Relaxed structures from a DFT study of Sn on Al's site at the 1/2⟨110⟩ edge dislocation in Al (Fm-3m)

They can include metastable forms and reference structures, such as a clean host or a free molecule. Learned potentials proposed many of the starting structures, and made any amorphous part.

The defect in the dipole's cell (Al743Sn), relaxed in PBEsol with the first 502 atoms held:
744
Lattice="44.2214 0 0 0.0733 27.8419 2.4589 0 0 9.8355" pbc="T T T"
Al 5.705 1.381 0.748
Al 17.616 1.38 0.744
Al 8.663 1.494 0.717
Al 11.652 1.538 0.703
Al 14.649 1.497 0.713
Al 35.269 0.74 0.849
Al 29.39 0.795 0.841
Al 38.201 0.826 0.834
Al 26.454 0.918 0.82
Al 41.128 0.952 0.814
Al 23.516 1.069 0.798
Al 44.054 1.094 0.795
Al 2.763 1.239 0.775
Al 20.571 1.227 0.774
Al 29.549 7.71 0.784
Al 26.724 7.805 0.781
Al 23.913 7.932 0.781
Al 43.688 7.966 0.775
Al 2.254 8.104 0.787
Al 21.132 8.079 0.795
Al 18.395 8.247 0.841
Al 4.997 8.258 0.827
Al 32.329 0.727 0.852
Al 7.69 8.405 0.917
Al 15.707 8.394 0.939
Al 10.361 8.413 1.019
Al 13.035 8.398 1.031
Al 7.086 3.719 1.524
Al 16.238 3.718 1.517
Al 10.112 3.793 1.476
Al 13.195 3.79 1.47
Al 33.798 3.027 1.644
Al 27.994 3.139 1.628
Al 30.898 3.052 1.641
Al 36.697 3.073 1.636
Al 39.597 3.172 1.621
Al 25.085 3.265 1.61
Al 42.499 3.298 1.605
Al 1.188 3.435 1.587
Al 22.164 3.411 1.589
Al 4.118 3.578 1.564
Al 19.221 3.568 1.561
Al 25.406 10.202 1.598
Al 22.637 10.352 1.61
Al 3.505 10.539 1.625
Al 19.889 10.521 1.634
Al 22.864 17.443 1.628
Al 20.097 17.596 1.641
Al 6.101 17.719 1.649
Al 17.312 17.719 1.646
Al 8.904 17.8 1.65
Al 11.71 17.828 1.65
Al 14.514 17.8 1.649
Al 6.241 10.697 1.658
Al 17.155 10.689 1.668
Al 8.977 10.79 1.696
Al 11.7 10.8 1.716
Al 14.421 10.78 1.704
Al 11.655 6.036 2.095
Al 8.524 6.027 2.199
Al 14.783 6.018 2.173
Al 5.454 5.922 2.335
Al 17.883 5.912 2.322
Al 32.364 5.342 2.441
Al 29.497 5.393 2.436
Al 35.23 5.352 2.439
Al 38.097 5.42 2.431
Al 26.625 5.492 2.425
Al 40.967 5.527 2.42
Al 23.745 5.62 2.411
Al 43.842 5.652 2.407
Al 2.512 5.784 2.388
Al 20.845 5.761 2.386
Al 24.095 12.63 2.425
Al 21.346 12.799 2.448
Al 24.37 19.717 2.442
Al 1.468 26.739 2.443
Al 22.008 26.727 2.445
Al 4.394 26.88 2.424
Al 19.069 26.879 2.423
Al 7.321 27.003 2.404
Al 16.133 27.007 2.401
Al 4.802 12.976 2.467
Al 18.598 12.964 2.473
Al 7.563 13.094 2.491
Al 10.326 13.146 2.512
Al 13.083 13.143 2.515
Al 15.841 13.085 2.497
Al 21.592 19.866 2.459
Al 4.633 19.992 2.464
Al 18.784 19.995 2.46
Al 7.463 20.091 2.46
Al 10.297 20.148 2.455
Al 13.13 20.15 2.454
Al 15.961 20.096 2.456
Al 27.911 26.417 2.5
Al 24.955 26.569 2.469
Al 42.76 26.595 2.463
Al 22.045 1.147 3.245
Al 1.297 1.166 3.244
Al 4.233 1.311 3.221
Al 19.095 1.305 3.219
Al 7.181 1.444 3.191
Al 16.135 1.446 3.186
Al 10.153 1.526 3.166
Al 13.155 1.528 3.164
Al 28.135 7.753 3.241
Al 25.316 7.866 3.239
Al 0.865 8.034 3.237
Al 22.517 8.003 3.244
Al 33.799 0.723 3.311
Al 30.859 0.752 3.307
Al 36.736 0.776 3.302
Al 27.922 0.852 3.29
Al 39.665 0.886 3.283
Al 24.986 0.992 3.268
Al 42.591 1.023 3.263
Al 3.632 8.179 3.261
Al 19.757 8.16 3.271
Al 6.349 8.34 3.325
Al 17.047 8.333 3.343
Al 22.78 15.08 3.26
Al 20.027 15.244 3.281
Al 6.145 15.385 3.292
Al 17.263 15.379 3.293
Al 8.927 15.467 3.3
Al 11.709 15.494 3.305
Al 14.488 15.464 3.302
Al 26.151 21.96 3.344
Al 23.22 22.108 3.301
Al 3.112 22.243 3.283
Al 20.329 22.245 3.282
Al 5.983 22.359 3.272
Al 8.851 22.444 3.263
Al 14.583 22.448 3.261
Al 17.453 22.364 3.269
Al 11.717 22.477 3.258
Al 9.027 8.428 3.433
Al 11.697 8.394 3.499
Al 14.37 8.41 3.452
Al 11.652 3.796 3.923
Al 2.65 3.506 4.036
Al 20.697 3.488 4.035
Al 17.735 3.647 4
Al 5.596 3.651 4.005
Al 8.59 3.769 3.958
Al 14.726 3.768 3.95
Al 32.348 3.03 4.102
Al 35.247 3.042 4.1
Al 29.447 3.089 4.094
Al 38.147 3.118 4.088
Al 26.541 3.199 4.078
Al 41.047 3.233 4.072
Al 23.627 3.337 4.059
Al 43.952 3.366 4.055
Al 26.798 10.138 4.054
Al 24.019 10.274 4.062
Al 21.261 10.434 4.079
Al 2.13 10.458 4.072
Al 4.874 10.62 4.099
Al 18.521 10.609 4.109
Al 15.787 10.747 4.146
Al 7.609 10.757 4.136
Al 24.239 17.359 4.075
Al 21.483 17.522 4.095
Al 4.702 17.663 4.107
Al 18.706 17.662 4.103
Al 7.502 17.765 4.108
Al 10.307 17.821 4.109
Al 13.113 17.821 4.108
Al 15.914 17.766 4.107
Al 24.828 24.307 4.126
Al 1.567 24.467 4.101
Al 21.895 24.46 4.102
Al 4.472 24.598 4.084
Al 18.979 24.6 4.082
Al 7.372 24.71 4.068
Al 16.072 24.715 4.065
Al 10.271 24.779 4.057
Al 13.17 24.782 4.056
Al 10.341 10.801 4.169
Al 13.059 10.794 4.173
Al 10.096 6.039 4.586
Al 13.213 6.032 4.57
Al 6.968 5.985 4.738
Al 16.353 5.978 4.715
Al 19.376 5.836 4.822
Al 3.973 5.853 4.828
Al 11.724 27.094 4.846
Al 33.797 5.339 4.899
Al 28.062 5.438 4.89
Al 30.931 5.361 4.898
Al 36.663 5.38 4.894
Al 39.532 5.47 4.885
Al 25.187 5.554 4.878
Al 42.403 5.588 4.873
Al 1.063 5.718 4.858
Al 22.299 5.689 4.859
Al 25.473 12.552 4.875
Al 22.72 12.714 4.894
Al 3.424 12.899 4.914
Al 19.973 12.884 4.919
Al 6.181 13.042 4.938
Al 17.221 13.032 4.944
Al 22.986 19.793 4.912
Al 20.191 19.933 4.919
Al 6.047 20.046 4.921
Al 17.374 20.05 4.917
Al 8.88 20.126 4.916
Al 14.546 20.129 4.914
Al 11.713 20.156 4.913
Al 26.432 26.49 4.943
Al 23.481 26.648 4.915
Al 44.226 26.667 4.911
Al 2.931 26.811 4.892
Al 20.538 26.804 4.893
Al 5.857 26.946 4.872
Al 17.601 26.947 4.871
Al 8.787 27.05 4.854
Al 14.664 27.054 4.852
Al 8.945 13.128 4.961
Al 14.462 13.121 4.967
Al 11.705 13.151 4.976
Al 29.393 26.355 4.975
Al 8.663 1.494 5.635
Al 11.652 1.538 5.621
Al 14.649 1.497 5.631
Al 26.454 0.919 5.738
Al 41.128 0.952 5.732
Al 23.516 1.069 5.716
Al 44.054 1.094 5.713
Al 2.763 1.239 5.692
Al 20.571 1.227 5.692
Al 5.705 1.381 5.666
Al 17.616 1.38 5.662
Al 29.549 7.71 5.702
Al 26.724 7.805 5.698
Al 23.913 7.932 5.698
Al 43.688 7.966 5.693
Al 2.254 8.104 5.704
Al 21.132 8.079 5.712
Al 4.997 8.258 5.745
Al 24.154 14.994 5.707
Al 21.405 15.164 5.73
Al 4.758 15.325 5.746
Al 18.647 15.317 5.747
Al 21.772 22.178 5.749
Al 4.548 22.304 5.736
Al 18.89 22.308 5.734
Al 7.418 22.407 5.726
Al 16.018 22.412 5.723
Al 10.284 22.468 5.719
Al 13.15 22.47 5.718
Al 32.329 0.727 5.77
Al 35.269 0.74 5.767
Al 29.39 0.795 5.759
Al 38.201 0.826 5.752
Al 18.395 8.247 5.759
Al 7.69 8.405 5.835
Al 7.536 15.433 5.756
Al 15.876 15.428 5.757
Al 10.318 15.488 5.762
Al 13.099 15.486 5.763
Al 24.678 22.036 5.776
Al 10.361 8.413 5.937
Al 13.035 8.397 5.948
Al 15.707 8.394 5.856
Al 7.086 3.719 6.442
Al 16.238 3.718 6.435
Al 10.112 3.792 6.393
Al 13.195 3.789 6.388
Al 27.994 3.139 6.546
Al 39.597 3.172 6.539
Al 25.085 3.265 6.528
Al 42.499 3.298 6.522
Al 1.188 3.435 6.505
Al 22.164 3.411 6.507
Al 4.118 3.578 6.481
Al 19.221 3.568 6.479
Al 25.406 10.202 6.516
Al 22.637 10.352 6.528
Al 3.505 10.539 6.543
Al 22.864 17.443 6.545
Al 20.435 24.532 6.55
Al 5.922 24.658 6.534
Al 17.525 24.662 6.532
Al 8.822 24.752 6.52
Al 11.72 24.79 6.514
Al 14.621 24.756 6.518
Al 33.798 3.027 6.561
Al 30.898 3.052 6.558
Al 36.697 3.073 6.554
Al 19.889 10.521 6.552
Al 6.241 10.697 6.576
Al 17.155 10.689 6.586
Al 8.977 10.79 6.614
Al 11.7 10.8 6.634
Al 14.421 10.78 6.622
Al 20.097 17.596 6.559
Al 6.101 17.719 6.567
Al 17.312 17.719 6.564
Al 8.904 17.8 6.567
Al 11.71 17.828 6.567
Al 14.514 17.8 6.566
Al 26.307 24.227 6.601
Al 23.359 24.385 6.572
Al 3.02 24.534 6.551
Al 11.655 6.036 7.013
Al 8.525 6.027 7.116
Al 14.782 6.018 7.09
Al 17.883 5.912 7.24
Al 38.097 5.42 7.349
Al 26.625 5.492 7.343
Al 40.967 5.527 7.338
Al 23.745 5.62 7.328
Al 43.842 5.652 7.325
Al 2.512 5.784 7.306
Al 20.845 5.761 7.304
Al 5.454 5.922 7.253
Al 24.095 12.63 7.343
Al 4.394 26.88 7.342
Al 19.069 26.879 7.341
Al 7.321 27.003 7.321
Al 16.133 27.007 7.319
Al 10.255 27.081 7.307
Al 13.195 27.084 7.307
Al 32.364 5.342 7.358
Al 29.497 5.393 7.354
Al 35.23 5.352 7.356
Al 21.346 12.799 7.365
Al 4.802 12.976 7.385
Al 18.598 12.964 7.391
Al 7.563 13.094 7.408
Al 10.326 13.146 7.43
Al 13.083 13.143 7.433
Al 15.841 13.085 7.415
Al 24.37 19.717 7.36
Al 21.592 19.866 7.376
Al 4.633 19.992 7.382
Al 18.784 19.995 7.377
Al 7.463 20.091 7.377
Al 10.297 20.148 7.373
Al 13.13 20.15 7.372
Al 15.961 20.096 7.374
Al 27.911 26.417 7.418
Al 24.955 26.569 7.387
Al 42.76 26.595 7.38
Al 1.468 26.739 7.361
Al 22.008 26.727 7.363
Al 4.233 1.311 8.139
Al 19.095 1.305 8.136
Al 7.181 1.444 8.108
Al 16.135 1.446 8.104
Al 10.153 1.526 8.083
Al 13.154 1.528 8.081
Al 33.799 0.723 8.229
Al 30.859 0.752 8.224
Al 36.736 0.776 8.219
Al 27.922 0.852 8.207
Al 39.665 0.886 8.2
Al 24.986 0.992 8.185
Al 42.591 1.023 8.18
Al 22.045 1.147 8.163
Al 1.297 1.166 8.161
Al 28.135 7.753 8.158
Al 25.316 7.866 8.156
Al 0.865 8.034 8.155
Al 22.518 8.003 8.161
Al 3.632 8.179 8.178
Al 19.757 8.159 8.188
Al 6.349 8.34 8.242
Al 22.78 15.08 8.178
Al 20.027 15.244 8.198
Al 6.145 15.385 8.21
Al 17.263 15.379 8.211
Al 8.927 15.467 8.218
Al 11.709 15.494 8.223
Al 14.488 15.464 8.22
Al 23.22 22.108 8.219
Al 3.112 22.243 8.201
Al 20.329 22.245 8.2
Al 5.983 22.359 8.19
Al 8.851 22.444 8.18
Al 14.583 22.448 8.178
Al 17.453 22.364 8.187
Al 11.717 22.477 8.176
Al 17.047 8.334 8.26
Al 26.151 21.96 8.262
Al 9.026 8.428 8.35
Al 11.697 8.394 8.416
Al 14.37 8.41 8.369
Al 11.652 3.796 8.841
Al 17.735 3.647 8.917
Al 5.597 3.651 8.922
Al 8.59 3.769 8.875
Al 14.726 3.768 8.867
Al 32.348 3.03 9.02
Al 35.247 3.042 9.017
Al 29.447 3.089 9.011
Al 38.147 3.118 9.005
Al 26.541 3.199 8.996
Al 41.047 3.233 8.989
Al 23.627 3.337 8.976
Al 43.952 3.366 8.972
Al 2.649 3.506 8.953
Al 20.697 3.488 8.953
Al 26.798 10.138 8.971
Al 24.019 10.274 8.979
Al 21.261 10.434 8.996
Al 2.13 10.458 8.99
Al 4.874 10.62 9.017
Al 18.522 10.609 9.026
Al 24.239 17.359 8.993
Al 21.483 17.522 9.012
Al 4.702 17.663 9.024
Al 18.706 17.662 9.021
Al 7.502 17.765 9.025
Al 10.307 17.821 9.026
Al 13.113 17.821 9.025
Al 15.914 17.766 9.024
Al 24.828 24.307 9.044
Al 1.567 24.467 9.018
Al 21.895 24.46 9.019
Al 4.472 24.598 9.001
Al 18.979 24.6 8.999
Al 7.372 24.71 8.985
Al 16.072 24.715 8.983
Al 10.271 24.779 8.975
Al 13.17 24.782 8.974
Al 15.787 10.747 9.063
Al 7.609 10.757 9.053
Al 10.341 10.801 9.086
Al 13.059 10.794 9.09
Al 10.095 6.039 9.503
Al 13.213 6.032 9.488
Al 16.352 5.978 9.631
Al 19.376 5.836 9.739
Al 3.973 5.853 9.745
Al 6.968 5.985 9.654
Al 33.797 5.339 9.816
Al 28.062 5.438 9.807
Al 30.931 5.361 9.815
Al 36.663 5.38 9.811
Al 39.532 5.47 9.802
Al 25.187 5.554 9.795
Al 42.403 5.588 9.79
Al 1.063 5.718 9.775
Al 22.299 5.689 9.777
Al 25.473 12.552 9.792
Al 22.72 12.714 9.812
Al 3.424 12.899 9.832
Al 19.973 12.884 9.837
Al 22.986 19.793 9.829
Al 20.191 19.933 9.836
Al 6.047 20.046 9.838
Al 17.374 20.05 9.834
Al 8.88 20.126 9.833
Al 14.546 20.129 9.831
Al 11.713 20.156 9.83
Al 23.481 26.648 9.833
Al 44.226 26.667 9.828
Al 2.931 26.811 9.81
Al 20.538 26.804 9.81
Al 5.857 26.946 9.79
Al 17.601 26.948 9.788
Al 8.787 27.05 9.771
Al 11.724 27.094 9.764
Al 14.664 27.054 9.77
Al 6.181 13.042 9.855
Al 17.221 13.032 9.861
Al 8.945 13.128 9.878
Al 14.462 13.122 9.884
Al 11.705 13.151 9.893
Al 29.393 26.355 9.893
Al 26.432 26.49 9.86
Al 24.154 14.994 10.624
Al 21.405 15.164 10.648
Al 7.418 22.407 10.643
Al 16.018 22.412 10.64
Al 10.284 22.468 10.636
Al 13.15 22.47 10.635
Al 4.758 15.325 10.664
Al 18.647 15.317 10.664
Al 7.536 15.433 10.673
Al 15.876 15.428 10.674
Al 10.318 15.488 10.68
Al 13.099 15.486 10.681
Al 24.677 22.036 10.693
Al 21.772 22.178 10.667
Al 4.548 22.304 10.654
Al 18.89 22.308 10.651
Al 17.525 24.662 11.449
Al 8.822 24.751 11.437
Al 11.72 24.79 11.431
Al 14.621 24.756 11.435
Al 26.307 24.227 11.519
Al 23.359 24.385 11.489
Al 3.02 24.534 11.468
Al 20.435 24.532 11.468
Al 5.922 24.658 11.452
Al 10.255 27.081 12.225
Al 13.195 27.084 12.224
Al 32.379 7.659 0.787
Al 35.212 7.666 0.786
Al 38.049 7.728 0.78
Al 40.878 7.834 0.776
Al 31.044 17.029 1.531
Al 33.725 17.021 1.52
Al 30.99 10.006 1.593
Al 33.792 9.976 1.593
Al 36.603 10.007 1.593
Al 28.193 10.082 1.593
Al 39.411 10.095 1.594
Al 42.2 10.231 1.595
Al 0.752 10.379 1.605
Sn 36.525 17.034 1.552
Al 28.33 17.11 1.566
Al 39.343 17.144 1.599
Al 25.605 17.272 1.602
Al 42.037 17.295 1.619
Al 0.548 17.454 1.637
Al 3.313 17.599 1.646
Al 32.446 19.424 2.198
Al 35.119 19.523 2.21
Al 29.777 19.416 2.285
Al 37.831 19.526 2.336
Al 32.404 12.324 2.396
Al 35.182 12.303 2.401
Al 29.625 12.375 2.4
Al 37.973 12.361 2.408
Al 26.854 12.481 2.409
Al 40.746 12.504 2.413
Al 43.514 12.654 2.426
Al 2.048 12.817 2.444
Al 27.096 19.546 2.388
Al 40.525 19.578 2.419
Al 43.263 19.732 2.456
Al 1.824 19.868 2.465
Al 30.874 26.314 2.53
Al 33.872 26.286 2.536
Al 36.865 26.339 2.518
Al 39.823 26.455 2.488
Al 30.963 7.678 3.245
Al 33.795 7.656 3.246
Al 36.631 7.691 3.243
Al 39.465 7.778 3.237
Al 42.286 7.898 3.233
Al 36.558 14.614 3.25
Al 31.038 14.686 3.187
Al 33.801 14.666 3.179
Al 28.278 14.766 3.21
Al 39.316 14.786 3.219
Al 25.526 14.909 3.235
Al 42.08 14.933 3.244
Al 0.615 15.095 3.267
Al 3.375 15.253 3.282
Al 41.554 21.985 3.327
Al 0.237 22.117 3.298
Al 38.582 21.892 3.42
Al 29.192 21.827 3.464
Al 32.323 21.787 3.59
Al 35.433 21.828 3.581
Al 32.425 17.023 3.98
Al 29.702 17.057 4.008
Al 26.973 17.185 4.043
Al 29.591 10.039 4.051
Al 32.392 9.988 4.051
Al 35.197 9.987 4.054
Al 38.007 10.048 4.055
Al 40.806 10.164 4.052
Al 43.589 10.303 4.057
Al 35.132 17 4.066
Al 37.931 17.068 4.092
Al 40.652 17.219 4.066
Al 43.387 17.376 4.091
Al 1.923 17.528 4.102
Al 42.874 24.328 4.119
Al 30.806 24.043 4.214
Al 33.867 24.037 4.235
Al 27.793 24.15 4.163
Al 36.946 24.077 4.197
Al 39.942 24.197 4.154
Al 33.792 19.424 4.646
Al 31.117 19.408 4.69
Al 36.466 19.393 4.707
Al 28.442 19.464 4.8
Al 39.157 19.511 4.83
Al 31.013 12.342 4.854
Al 33.794 12.318 4.854
Al 36.578 12.329 4.875
Al 28.238 12.422 4.863
Al 39.359 12.439 4.867
Al 42.132 12.575 4.876
Al 0.67 12.736 4.893
Al 25.74 19.635 4.88
Al 41.879 19.658 4.902
Al 0.426 19.801 4.922
Al 3.226 19.932 4.924
Al 41.295 26.526 4.935
Al 32.369 26.29 4.996
Al 35.373 26.301 4.987
Al 38.348 26.391 4.965
Al 32.416 14.666 5.638
Al 32.379 7.661 5.704
Al 35.213 7.667 5.704
Al 38.048 7.73 5.699
Al 40.877 7.836 5.693
Al 29.657 14.717 5.656
Al 35.174 14.657 5.67
Al 37.943 14.72 5.69
Al 26.901 14.832 5.681
Al 40.705 14.851 5.689
Al 43.459 15.013 5.715
Al 1.994 15.177 5.733
Al 1.676 22.18 5.749
Al 27.65 21.885 5.849
Al 40.078 21.916 5.823
Al 43.01 22.05 5.769
Al 37.022 21.804 5.932
Al 30.762 21.793 6.001
Al 33.868 21.788 6.051
Al 31.065 17.029 6.447
Al 33.775 17.014 6.445
Al 30.99 10.007 6.509
Al 33.794 9.983 6.509
Al 36.602 10.01 6.515
Al 28.193 10.082 6.511
Al 39.408 10.104 6.51
Al 42.2 10.231 6.512
Al 0.752 10.379 6.522
Al 36.524 17.029 6.466
Al 28.337 17.11 6.483
Al 39.287 17.133 6.501
Al 25.607 17.272 6.519
Al 42.013 17.295 6.538
Al 0.541 17.454 6.555
Al 3.311 17.599 6.564
Al 29.293 24.083 6.647
Al 38.444 24.115 6.632
Al 41.408 24.257 6.594
Al 0.112 24.398 6.568
Al 32.336 24.031 6.691
Al 35.419 24.036 6.669
Al 32.454 19.422 7.118
Al 35.131 19.417 7.12
Al 29.781 19.414 7.202
Al 37.812 19.424 7.219
Al 32.401 12.321 7.311
Al 35.184 12.322 7.322
Al 29.624 12.374 7.317
Al 37.97 12.385 7.328
Al 26.854 12.481 7.327
Al 40.75 12.499 7.328
Al 43.514 12.653 7.343
Al 27.098 19.546 7.305
Al 40.507 19.577 7.337
Al 2.049 12.817 7.362
Al 43.256 19.73 7.374
Al 1.822 19.868 7.383
Al 30.876 26.312 7.447
Al 36.864 26.335 7.435
Al 39.821 26.451 7.407
Al 33.876 26.283 7.451
Al 31.034 14.683 8.105
Al 33.787 14.656 8.102
Al 36.557 14.693 8.132
Al 28.276 14.766 8.127
Al 39.331 14.778 8.141
Al 30.963 7.677 8.162
Al 33.795 7.655 8.163
Al 36.631 7.691 8.16
Al 39.465 7.777 8.153
Al 42.287 7.897 8.15
Al 25.526 14.909 8.153
Al 42.085 14.929 8.162
Al 0.616 15.095 8.183
Al 3.375 15.254 8.199
Al 41.55 21.98 8.247
Al 0.234 22.115 8.216
Al 38.554 21.838 8.332
Al 29.192 21.825 8.38
Al 32.324 21.786 8.506
Al 35.423 21.812 8.455
Al 35.128 17.034 8.844
Al 32.42 17.014 8.9
Al 29.7 17.058 8.92
Al 37.921 17.077 8.874
Al 29.59 10.038 8.969
Al 32.388 9.98 8.966
Al 35.196 9.983 8.968
Al 38.008 10.045 8.968
Al 40.81 10.155 8.967
Al 43.59 10.303 8.975
Al 26.972 17.185 8.961
Al 40.647 17.206 8.981
Al 43.385 17.376 9.004
Al 1.922 17.529 9.019
Al 42.874 24.327 9.038
Al 30.806 24.043 9.131
Al 33.874 24.037 9.148
Al 27.793 24.149 9.081
Al 36.94 24.069 9.108
Al 39.928 24.179 9.067
Al 31.118 19.407 9.608
Al 33.797 19.42 9.574
Al 36.47 19.48 9.593
Al 28.442 19.463 9.716
Al 31.01 12.339 9.773
Al 33.782 12.294 9.768
Al 36.578 12.32 9.775
Al 28.236 12.42 9.78
Al 39.372 12.412 9.779
Al 42.136 12.572 9.795
Al 0.673 12.734 9.811
Al 39.151 19.478 9.757
Al 25.74 19.635 9.798
Al 41.875 19.654 9.817
Al 0.425 19.8 9.839
Al 3.226 19.932 9.842
Al 32.371 26.289 9.912
Al 35.374 26.302 9.905
Al 38.347 26.391 9.879
Al 41.292 26.522 9.851
Al 35.146 14.591 10.553
Al 37.967 14.65 10.574
Al 29.652 14.715 10.574
Al 32.405 14.663 10.557
Al 26.9 14.832 10.599
Al 40.711 14.849 10.609
Al 43.463 15.011 10.632
Al 1.995 15.176 10.651
Al 40.066 21.905 10.733
Al 43.007 22.048 10.686
Al 1.675 22.18 10.666
Al 27.651 21.884 10.767
Al 30.764 21.794 10.918
Al 36.991 21.842 10.869
Al 33.858 21.811 10.959
Al 38.448 24.127 11.544
Al 41.406 24.255 11.507
Al 0.112 24.398 11.486
Al 32.331 24.037 11.609
Al 35.41 24.049 11.598
Al 29.293 24.083 11.565
